Relaxed surfaces of ZnZrW3 (P4/nmm)

Miller indices refer to the conventional cell with roughly a = 3.2 Å, c = 33.5 Å. A slab's termination, or an adsorbate's site, needn't be the most stable one. Unless it was free, the lattice is the bulk crystal's, which may come from another functional.

A (001) slab with H added as an adsorbate (1 H, 48 W, 16 Zn and 16 Zr atoms), relaxed in r2SCAN with the first 40 atoms held:
81
Lattice="6.355 0 0 0 6.355 0 0 0 47.1461" pbc="T T F"
Zn 2.383 2.383 6.419
Zn 5.561 2.383 6.419
Zn 2.383 5.561 6.419
Zn 5.561 5.561 6.419
Zr 0.794 0.794 8.182
Zr 3.972 0.794 8.182
Zr 0.794 3.972 8.182
Zr 3.972 3.972 8.182
Zn 2.383 2.383 9.97
Zn 5.561 2.383 9.97
Zn 2.383 5.561 9.97
Zn 5.561 5.561 9.97
Zr 0.794 0.794 11.843
Zr 3.972 0.794 11.843
Zr 0.794 3.972 11.843
Zr 3.972 3.972 11.843
W 2.383 2.383 13.67
W 5.561 2.383 13.67
W 2.383 5.561 13.67
W 5.561 5.561 13.67
W 0.794 0.794 15.189
W 3.972 0.794 15.189
W 0.794 3.972 15.189
W 3.972 3.972 15.189
W 2.383 2.383 16.812
W 5.561 2.383 16.812
W 2.383 5.561 16.812
W 5.561 5.561 16.812
W 0.794 0.794 18.361
W 3.972 0.794 18.361
W 0.794 3.972 18.361
W 3.972 3.972 18.361
W 2.383 2.383 19.957
W 5.561 2.383 19.957
W 2.383 5.561 19.957
W 5.561 5.561 19.957
W 0.794 0.794 21.529
W 3.972 0.794 21.529
W 0.794 3.972 21.529
W 3.972 3.972 21.529
W 2.383 2.383 23.121
W 5.561 2.383 23.121
W 2.383 5.561 23.121
W 5.561 5.561 23.121
W 0.794 0.794 24.696
W 3.972 0.794 24.696
W 0.794 3.972 24.696
W 3.972 3.972 24.696
W 2.383 2.383 26.292
W 5.561 2.383 26.294
W 2.383 5.56 26.292
W 5.561 5.561 26.294
W 0.795 0.794 27.848
W 3.972 0.794 27.848
W 0.795 3.972 27.847
W 3.971 3.972 27.847
W 2.383 2.382 29.471
W 5.561 2.384 29.472
W 2.383 5.561 29.471
W 5.561 5.56 29.472
W 0.788 0.794 30.992
W 3.978 0.794 30.992
W 0.79 3.972 30.993
W 3.976 3.972 30.993
Zr 2.383 2.38 32.795
Zr 5.561 2.386 32.848
Zr 2.383 5.563 32.795
Zr 5.561 5.558 32.848
Zn 0.922 0.794 34.685
Zn 3.844 0.794 34.685
Zn 0.947 3.972 34.696
Zn 3.819 3.972 34.696
Zr 5.561 2.388 36.35
Zr 5.561 5.556 36.35
Zr 2.383 2.354 36.598
Zr 2.383 5.59 36.598
H 2.383 0.794 38.053
Zn 0.505 0.794 38.213
Zn 4.262 0.794 38.213
Zn 0.712 3.972 38.199
Zn 4.054 3.972 38.199

A (001) slab with H added as an adsorbate (1 H, 48 W, 16 Zn and 16 Zr atoms), relaxed in r2SCAN with the first 40 atoms held:
81
Lattice="6.355 0 0 0 6.355 0 0 0 47.1461" pbc="T T F"
Zn 2.383 2.383 6.419
Zn 5.561 2.383 6.419
Zn 2.383 5.561 6.419
Zn 5.561 5.561 6.419
Zr 0.794 0.794 8.182
Zr 3.972 0.794 8.182
Zr 0.794 3.972 8.182
Zr 3.972 3.972 8.182
Zn 2.383 2.383 9.97
Zn 5.561 2.383 9.97
Zn 2.383 5.561 9.97
Zn 5.561 5.561 9.97
Zr 0.794 0.794 11.843
Zr 3.972 0.794 11.843
Zr 0.794 3.972 11.843
Zr 3.972 3.972 11.843
W 2.383 2.383 13.67
W 5.561 2.383 13.67
W 2.383 5.561 13.67
W 5.561 5.561 13.67
W 0.794 0.794 15.189
W 3.972 0.794 15.189
W 0.794 3.972 15.189
W 3.972 3.972 15.189
W 2.383 2.383 16.812
W 5.561 2.383 16.812
W 2.383 5.561 16.812
W 5.561 5.561 16.812
W 0.794 0.794 18.361
W 3.972 0.794 18.361
W 0.794 3.972 18.361
W 3.972 3.972 18.361
W 2.383 2.383 19.957
W 5.561 2.383 19.957
W 2.383 5.561 19.957
W 5.561 5.561 19.957
W 0.794 0.794 21.529
W 3.972 0.794 21.529
W 0.794 3.972 21.529
W 3.972 3.972 21.529
W 2.383 2.383 23.12
W 5.56 2.383 23.12
W 2.383 5.56 23.12
W 5.56 5.56 23.12
W 0.793 0.793 24.695
W 3.971 0.794 24.695
W 0.794 3.971 24.695
W 3.971 3.971 24.695
W 2.381 2.381 26.291
W 5.559 2.382 26.292
W 2.382 5.559 26.292
W 5.559 5.559 26.293
W 0.793 0.793 27.847
W 3.97 0.793 27.846
W 0.793 3.97 27.846
W 3.97 3.97 27.846
W 2.382 2.382 29.468
W 5.561 2.379 29.471
W 2.379 5.561 29.471
W 5.557 5.557 29.471
W 0.788 0.788 30.993
W 3.974 0.787 30.992
W 0.787 3.974 30.992
W 3.974 3.974 30.989
Zr 2.389 2.389 32.781
Zr 5.562 2.374 32.815
Zr 2.374 5.562 32.815
Zr 5.544 5.544 32.872
Zn 0.889 0.889 34.699
Zn 3.874 0.893 34.694
Zn 0.893 3.874 34.694
Zn 3.862 3.862 34.697
Zr 5.498 2.432 36.432
Zr 2.432 5.498 36.432
Zr 5.589 5.589 36.388
Zr 2.338 2.338 36.743
Zn 0.683 0.683 38.22
Zn 4.168 0.733 38.243
Zn 4.054 4.054 38.233
Zn 0.733 4.168 38.243
H 1.861 1.861 38.696

A (001) slab with H added as an adsorbate (1 H, 48 W, 16 Zn and 16 Zr atoms), relaxed in r2SCAN with the first 40 atoms held:
81
Lattice="6.355 0 0 0 6.355 0 0 0 47.1461" pbc="T T F"
Zn 2.383 2.383 6.419
Zn 5.561 2.383 6.419
Zn 2.383 5.561 6.419
Zn 5.561 5.561 6.419
Zr 0.794 0.794 8.182
Zr 3.972 0.794 8.182
Zr 0.794 3.972 8.182
Zr 3.972 3.972 8.182
Zn 2.383 2.383 9.97
Zn 5.561 2.383 9.97
Zn 2.383 5.561 9.97
Zn 5.561 5.561 9.97
Zr 0.794 0.794 11.843
Zr 3.972 0.794 11.843
Zr 0.794 3.972 11.843
Zr 3.972 3.972 11.843
W 2.383 2.383 13.67
W 5.561 2.383 13.67
W 2.383 5.561 13.67
W 5.561 5.561 13.67
W 0.794 0.794 15.189
W 3.972 0.794 15.189
W 0.794 3.972 15.189
W 3.972 3.972 15.189
W 2.383 2.383 16.812
W 5.561 2.383 16.812
W 2.383 5.561 16.812
W 5.561 5.561 16.812
W 0.794 0.794 18.361
W 3.972 0.794 18.361
W 0.794 3.972 18.361
W 3.972 3.972 18.361
W 2.383 2.383 19.957
W 5.561 2.383 19.957
W 2.383 5.561 19.957
W 5.561 5.561 19.957
W 0.794 0.794 21.529
W 3.972 0.794 21.529
W 0.794 3.972 21.529
W 3.972 3.972 21.529
W 2.383 2.383 23.12
W 5.561 2.383 23.121
W 2.383 5.561 23.121
W 5.561 5.561 23.12
W 0.794 0.794 24.695
W 3.972 0.794 24.695
W 0.794 3.972 24.695
W 3.972 3.972 24.695
W 2.383 2.383 26.292
W 5.561 2.383 26.292
W 2.383 5.561 26.292
W 5.561 5.561 26.293
W 0.794 0.794 27.847
W 3.972 0.794 27.847
W 0.794 3.972 27.847
W 3.972 3.972 27.847
W 2.383 2.383 29.469
W 5.561 2.383 29.471
W 2.383 5.561 29.471
W 5.561 5.561 29.472
W 0.792 0.792 30.992
W 3.974 0.792 30.992
W 0.792 3.974 30.992
W 3.974 3.974 30.992
Zr 2.383 2.383 32.808
Zr 5.561 2.383 32.808
Zr 2.383 5.561 32.808
Zr 5.561 5.561 32.859
Zn 0.851 0.851 34.69
Zn 3.916 0.851 34.69
Zn 0.851 3.916 34.69
Zn 3.916 3.916 34.69
Zr 5.561 2.383 36.432
Zr 2.383 5.561 36.432
Zr 5.561 5.561 36.492
Zr 2.383 2.383 36.678
Zn 0.756 0.756 38.248
Zn 4.01 0.756 38.248
Zn 0.756 4.01 38.248
Zn 4.01 4.01 38.248
H 2.383 2.383 38.704

A (001) slab with N added as an adsorbate (1 N, 48 W, 16 Zn and 16 Zr atoms), relaxed in r2SCAN with the first 40 atoms held:
81
Lattice="6.355 0 0 0 6.355 0 0 0 47.1461" pbc="T T F"
Zn 2.383 2.383 6.419
Zn 5.561 2.383 6.419
Zn 2.383 5.561 6.419
Zn 5.561 5.561 6.419
Zr 0.794 0.794 8.182
Zr 3.972 0.794 8.182
Zr 0.794 3.972 8.182
Zr 3.972 3.972 8.182
Zn 2.383 2.383 9.97
Zn 5.561 2.383 9.97
Zn 2.383 5.561 9.97
Zn 5.561 5.561 9.97
Zr 0.794 0.794 11.843
Zr 3.972 0.794 11.843
Zr 0.794 3.972 11.843
Zr 3.972 3.972 11.843
W 2.383 2.383 13.67
W 5.561 2.383 13.67
W 2.383 5.561 13.67
W 5.561 5.561 13.67
W 0.794 0.794 15.189
W 3.972 0.794 15.189
W 0.794 3.972 15.189
W 3.972 3.972 15.189
W 2.383 2.383 16.812
W 5.561 2.383 16.812
W 2.383 5.561 16.812
W 5.561 5.561 16.812
W 0.794 0.794 18.361
W 3.972 0.794 18.361
W 0.794 3.972 18.361
W 3.972 3.972 18.361
W 2.383 2.383 19.957
W 5.561 2.383 19.957
W 2.383 5.561 19.957
W 5.561 5.561 19.957
W 0.794 0.794 21.529
W 3.972 0.794 21.529
W 0.794 3.972 21.529
W 3.972 3.972 21.529
W 2.384 2.383 23.12
W 5.561 2.383 23.12
W 2.384 5.561 23.12
W 5.561 5.561 23.12
W 0.796 0.794 24.696
W 3.973 0.794 24.696
W 0.796 3.972 24.696
W 3.973 3.972 24.696
W 2.385 2.383 26.292
W 5.563 2.383 26.293
W 2.385 5.561 26.292
W 5.563 5.561 26.292
W 0.796 0.795 27.849
W 3.974 0.795 27.848
W 0.797 3.972 27.848
W 3.974 3.972 27.847
W 2.385 2.383 29.471
W 5.564 2.383 29.471
W 2.386 5.561 29.47
W 5.564 5.562 29.471
W 0.796 0.796 30.995
W 3.975 0.797 30.99
W 0.795 3.972 30.99
W 3.976 3.972 30.983
Zr 2.378 2.382 32.833
Zr 5.562 2.385 32.835
Zr 2.387 5.562 32.816
Zr 5.566 5.57 32.835
Zn 3.951 3.998 34.573
Zn 0.83 0.766 34.728
Zn 3.945 0.772 34.748
Zn 0.824 4.002 34.748
Zr 5.53 2.42 36.481
Zr 2.436 2.439 36.567
Zr 2.432 5.516 36.583
Zr 5.509 5.515 36.567
N 3.961 3.988 36.655
Zn 0.811 0.783 38.274
Zn 3.988 0.859 38.349
Zn 0.736 3.961 38.349
Zn 4.31 3.633 38.755

A (001) slab (48 W, 16 Zn and 16 Zr atoms), relaxed in r2SCAN with the first 40 atoms held:
80
Lattice="6.355 0 0 0 6.355 0 0 0 47.1461" pbc="T T F"
Zn 2.383 2.383 6.419
Zn 5.561 2.383 6.419
Zn 2.383 5.561 6.419
Zn 5.561 5.561 6.419
Zr 0.794 0.794 8.182
Zr 3.972 0.794 8.182
Zr 0.794 3.972 8.182
Zr 3.972 3.972 8.182
Zn 2.383 2.383 9.97
Zn 5.561 2.383 9.97
Zn 2.383 5.561 9.97
Zn 5.561 5.561 9.97
Zr 0.794 0.794 11.843
Zr 3.972 0.794 11.843
Zr 0.794 3.972 11.843
Zr 3.972 3.972 11.843
W 2.383 2.383 13.67
W 5.561 2.383 13.67
W 2.383 5.561 13.67
W 5.561 5.561 13.67
W 0.794 0.794 15.189
W 3.972 0.794 15.189
W 0.794 3.972 15.189
W 3.972 3.972 15.189
W 2.383 2.383 16.812
W 5.561 2.383 16.812
W 2.383 5.561 16.812
W 5.561 5.561 16.812
W 0.794 0.794 18.361
W 3.972 0.794 18.361
W 0.794 3.972 18.361
W 3.972 3.972 18.361
W 2.383 2.383 19.957
W 5.561 2.383 19.957
W 2.383 5.561 19.957
W 5.561 5.561 19.957
W 0.794 0.794 21.529
W 3.972 0.794 21.529
W 0.794 3.972 21.529
W 3.972 3.972 21.529
W 2.382 2.384 23.12
W 5.56 2.384 23.12
W 2.382 5.561 23.12
W 5.56 5.561 23.12
W 0.793 0.795 24.694
W 3.971 0.795 24.694
W 0.793 3.973 24.694
W 3.971 3.973 24.694
W 2.381 2.385 26.292
W 5.558 2.385 26.291
W 2.381 5.563 26.292
W 5.559 5.563 26.292
W 0.792 0.797 27.846
W 3.969 0.797 27.846
W 0.792 3.974 27.846
W 3.969 3.974 27.846
W 2.379 2.386 29.47
W 5.557 2.387 29.47
W 2.379 5.564 29.47
W 5.557 5.564 29.47
W 0.79 0.798 30.993
W 3.966 0.798 30.992
W 0.79 3.977 30.992
W 3.967 3.977 30.992
Zr 2.377 2.389 32.818
Zr 5.554 2.389 32.815
Zr 2.378 5.565 32.822
Zr 5.554 5.566 32.819
Zn 0.785 0.803 34.692
Zn 3.967 0.804 34.694
Zn 0.784 3.976 34.694
Zn 3.969 3.973 34.696
Zr 2.376 2.39 36.488
Zr 5.552 2.391 36.491
Zr 2.376 5.567 36.482
Zr 5.552 5.566 36.488
Zn 0.795 0.792 38.252
Zn 3.959 0.802 38.253
Zn 0.786 3.984 38.253
Zn 3.964 3.979 38.256
